Relaxed surfaces of BiTiRuO6 (P312)

Miller indices refer to the conventional cell with roughly a = 5.2 Å, c = 5.0 Å. A slab's termination, or an adsorbate's site, needn't be the most stable one. Unless it was free, the lattice is the bulk crystal's, which may come from another functional.

A (0001) slab (4 Bi, 24 O, 4 Ru and 4 Ti atoms), relaxed in r2SCAN:
36
Lattice="5.1469 0 0 0 8.9146 0 0 0 24.6136" pbc="T T F"
Bi 2.611 4.449 7.734
O 1.976 0.052 8.694
O 4.171 1.784 8.734
O 4.164 7.12 8.696
O 1.67 2.929 8.798
O 4.41 4.443 8.794
O 1.649 5.986 8.757
Ti 2.613 7.519 9.64
Ru 2.648 1.461 9.754
Ru 5.086 5.973 9.898
Ti 5.117 2.903 9.984
O 0.945 7.307 10.823
O 3.316 8.904 10.819
O 0.963 1.586 10.874
O 0.646 4.464 10.943
O 3.535 6.134 10.933
O 3.529 2.779 10.974
Bi 0.044 8.896 12.25
Bi 2.529 4.438 12.364
O 4.191 7.237 13.639
O 1.927 0.007 13.671
O 4.185 1.676 13.681
O 1.61 6.044 13.74
O 1.629 2.85 13.791
O 4.405 4.447 13.795
Ti 2.604 7.36 14.63
Ru 2.634 1.516 14.716
Ru 5.072 5.919 14.86
Ti 5.107 3.062 14.974
O 0.903 7.387 15.816
O 3.31 8.9 15.82
O 0.924 1.529 15.857
O 3.556 2.663 15.918
O 0.598 4.509 15.919
O 3.55 6.241 15.88
Bi 5.109 8.906 16.879

A (0001) slab with H2O added as an adsorbate (8 Bi, 2 H, 49 O, 8 Ru and 8 Ti atoms), relaxed in r2SCAN with the first 38 atoms held:
75
Lattice="5.1469 8.9146 0 -5.1469 8.9146 0 0 0 24.6136" pbc="T T F"
Bi -2.536 4.449 6.484
Bi -2.536 13.363 6.484
O -0.983 7.12 7.446
O -3.171 8.966 7.444
O 1.976 8.966 7.444
O -0.983 16.035 7.446
O -0.976 1.784 7.484
O 1.67 2.929 7.548
O -0.736 4.443 7.544
O 1.649 5.986 7.507
O -0.976 10.699 7.484
O 1.67 11.844 7.548
O -0.736 13.357 7.544
O 1.649 14.901 7.507
Ti -2.533 7.519 8.39
Ti 2.613 7.519 8.39
Ru -2.499 10.376 8.504
Ru 2.648 10.376 8.504
Ru -0.061 5.973 8.648
Ru -0.061 14.888 8.648
Ti -0.03 2.903 8.734
Ti -0.03 11.817 8.734
O -4.202 7.307 9.573
O 0.945 7.307 9.573
O -1.831 8.904 9.569
O 3.316 8.904 9.569
O -4.183 10.501 9.624
O 0.963 10.501 9.624
O 0.646 4.464 9.693
O -1.612 6.134 9.683
O 3.535 6.134 9.683
O -1.618 11.694 9.724
O 3.529 11.694 9.724
O 0.646 13.379 9.693
Bi -5.103 8.896 11
Bi 0.044 8.896 11
Bi 2.529 4.438 11.114
Bi 2.529 13.353 11.114
O -0.938 1.672 12.434
O -0.968 7.225 12.374
O 4.168 7.237 12.394
O -3.217 8.927 12.421
O 1.933 8.928 12.419
O -0.952 10.58 12.445
O -0.706 4.433 12.513
O 1.602 6.053 12.493
O 1.64 11.774 12.523
O -0.755 13.353 12.547
O 1.578 14.972 12.456
O -3.487 11.764 12.568
Ti -2.565 7.36 13.352
Ti 2.591 7.372 13.404
Ru -2.494 10.418 13.492
Ru 2.635 10.437 13.461
Ru -0.073 5.909 13.578
Ru -0.091 14.828 13.597
Ti -0.027 3.046 13.716
Ti -0.016 11.958 13.735
O -1.661 6.152 14.563
O 3.541 6.242 14.635
O -4.25 7.382 14.552
O 0.869 7.392 14.568
O -1.832 8.861 14.588
O 3.308 8.906 14.576
O -4.212 10.44 14.623
O 0.953 10.459 14.577
O 0.577 4.52 14.676
O -1.565 11.549 14.695
O 3.566 11.588 14.658
O 0.601 13.428 14.658
Bi 5.114 8.894 15.631
Bi -0.045 8.911 15.688
H -1.368 6.385 16.153
O -0.959 6.77 16.978
H -0.251 6.148 17.18

A (0001) slab with NH3 added as an adsorbate (8 Bi, 3 H, 1 N, 48 O, 8 Ru and 8 Ti atoms), relaxed in r2SCAN with the first 38 atoms held:
76
Lattice="5.1469 8.9146 0 -5.1469 8.9146 0 0 0 24.6136" pbc="T T F"
Bi -2.536 4.449 6.484
Bi -2.536 13.363 6.484
O -0.983 7.12 7.446
O -3.171 8.966 7.444
O 1.976 8.966 7.444
O -0.983 16.035 7.446
O -0.976 1.784 7.484
O 1.67 2.929 7.548
O -0.736 4.443 7.544
O 1.649 5.986 7.507
O -0.976 10.699 7.484
O 1.67 11.844 7.548
O -0.736 13.357 7.544
O 1.649 14.901 7.507
Ti -2.533 7.519 8.39
Ti 2.613 7.519 8.39
Ru -2.499 10.376 8.504
Ru 2.648 10.376 8.504
Ru -0.061 5.973 8.648
Ru -0.061 14.888 8.648
Ti -0.03 2.903 8.734
Ti -0.03 11.817 8.734
O -4.202 7.307 9.573
O 0.945 7.307 9.573
O -1.831 8.904 9.569
O 3.316 8.904 9.569
O -4.183 10.501 9.624
O 0.963 10.501 9.624
O 0.646 4.464 9.693
O -1.612 6.134 9.683
O 3.535 6.134 9.683
O -1.618 11.694 9.724
O 3.529 11.694 9.724
O 0.646 13.379 9.693
Bi -5.103 8.896 11
Bi 0.044 8.896 11
Bi 2.529 4.438 11.114
Bi 2.529 13.353 11.114
O -0.936 1.675 12.436
O -0.975 7.229 12.368
O 4.175 7.232 12.392
O -3.223 8.927 12.427
O 1.938 8.932 12.412
O -0.713 4.433 12.514
O 1.601 6.056 12.48
O -0.952 10.575 12.452
O 1.639 11.776 12.528
O 1.578 14.962 12.468
O -3.488 11.764 12.569
O -0.756 13.348 12.553
Ti -2.565 7.354 13.363
Ti 2.591 7.371 13.388
Ru -2.498 10.415 13.493
Ru 2.636 10.44 13.463
Ru -0.081 5.917 13.574
Ru -0.096 14.822 13.601
Ti -0.027 3.054 13.715
Ti -0.017 11.951 13.744
O 0.872 7.401 14.548
O -1.646 6.171 14.566
O 3.531 6.241 14.632
O -4.255 7.376 14.561
O -1.846 8.856 14.594
O 3.307 8.904 14.571
O -4.213 10.445 14.626
O 0.957 10.453 14.583
O 0.582 4.525 14.672
O -1.566 11.544 14.701
O 3.569 11.587 14.663
O 0.592 13.424 14.671
Bi 5.107 8.898 15.622
Bi -0.051 8.893 15.686
H -1.176 6.125 16.519
H 0.398 5.968 16.808
N -0.414 6.519 17.071
H -0.601 6.358 18.053

A (0001) slab (8 Bi, 48 O, 8 Ru and 8 Ti atoms), relaxed in r2SCAN with the first 38 atoms held:
72
Lattice="5.1469 8.9146 0 -5.1469 8.9146 0 0 0 24.6136" pbc="T T F"
Bi -2.536 4.449 6.484
Bi -2.536 13.363 6.484
O -0.983 7.12 7.446
O -3.171 8.966 7.444
O 1.976 8.966 7.444
O -0.983 16.035 7.446
O -0.976 1.784 7.484
O 1.67 2.929 7.548
O -0.736 4.443 7.544
O 1.649 5.986 7.507
O -0.976 10.699 7.484
O 1.67 11.844 7.548
O -0.736 13.357 7.544
O 1.649 14.901 7.507
Ti -2.533 7.519 8.39
Ti 2.613 7.519 8.39
Ru -2.499 10.376 8.504
Ru 2.648 10.376 8.504
Ru -0.061 5.973 8.648
Ru -0.061 14.888 8.648
Ti -0.03 2.903 8.734
Ti -0.03 11.817 8.734
O -4.202 7.307 9.573
O 0.945 7.307 9.573
O -1.831 8.904 9.569
O 3.316 8.904 9.569
O -4.183 10.501 9.624
O 0.963 10.501 9.624
O 0.646 4.464 9.693
O -1.612 6.134 9.683
O 3.535 6.134 9.683
O -1.618 11.694 9.724
O 3.529 11.694 9.724
O 0.646 13.379 9.693
Bi -5.103 8.896 11
Bi 0.044 8.896 11
Bi 2.529 4.438 11.114
Bi 2.529 13.353 11.114
O -0.961 1.677 12.432
O -0.955 7.236 12.388
O -3.218 8.922 12.419
O 1.929 8.923 12.421
O -0.96 10.59 12.431
O -0.955 16.151 12.388
O 1.629 2.851 12.54
O -0.742 4.447 12.544
O 1.61 6.044 12.489
O 1.63 11.766 12.542
O -0.741 13.361 12.544
O 1.61 14.959 12.488
Ti -2.543 7.36 13.379
Ti 2.604 7.361 13.379
Ru -2.511 10.431 13.465
Ru 2.635 10.431 13.467
Ru -0.074 5.919 13.609
Ru -0.074 14.834 13.608
Ti -0.04 3.061 13.722
Ti -0.038 11.977 13.724
O -1.597 6.241 14.629
O 3.55 6.242 14.629
O -4.243 7.387 14.564
O 0.904 7.387 14.565
O -1.836 8.899 14.569
O 3.311 8.899 14.57
O -4.22 10.443 14.606
O 0.927 10.443 14.607
O 0.599 4.509 14.668
O -1.589 11.576 14.668
O 3.558 11.576 14.669
O 0.597 13.424 14.669
Bi -0.038 8.906 15.629
Bi 5.111 8.906 15.629
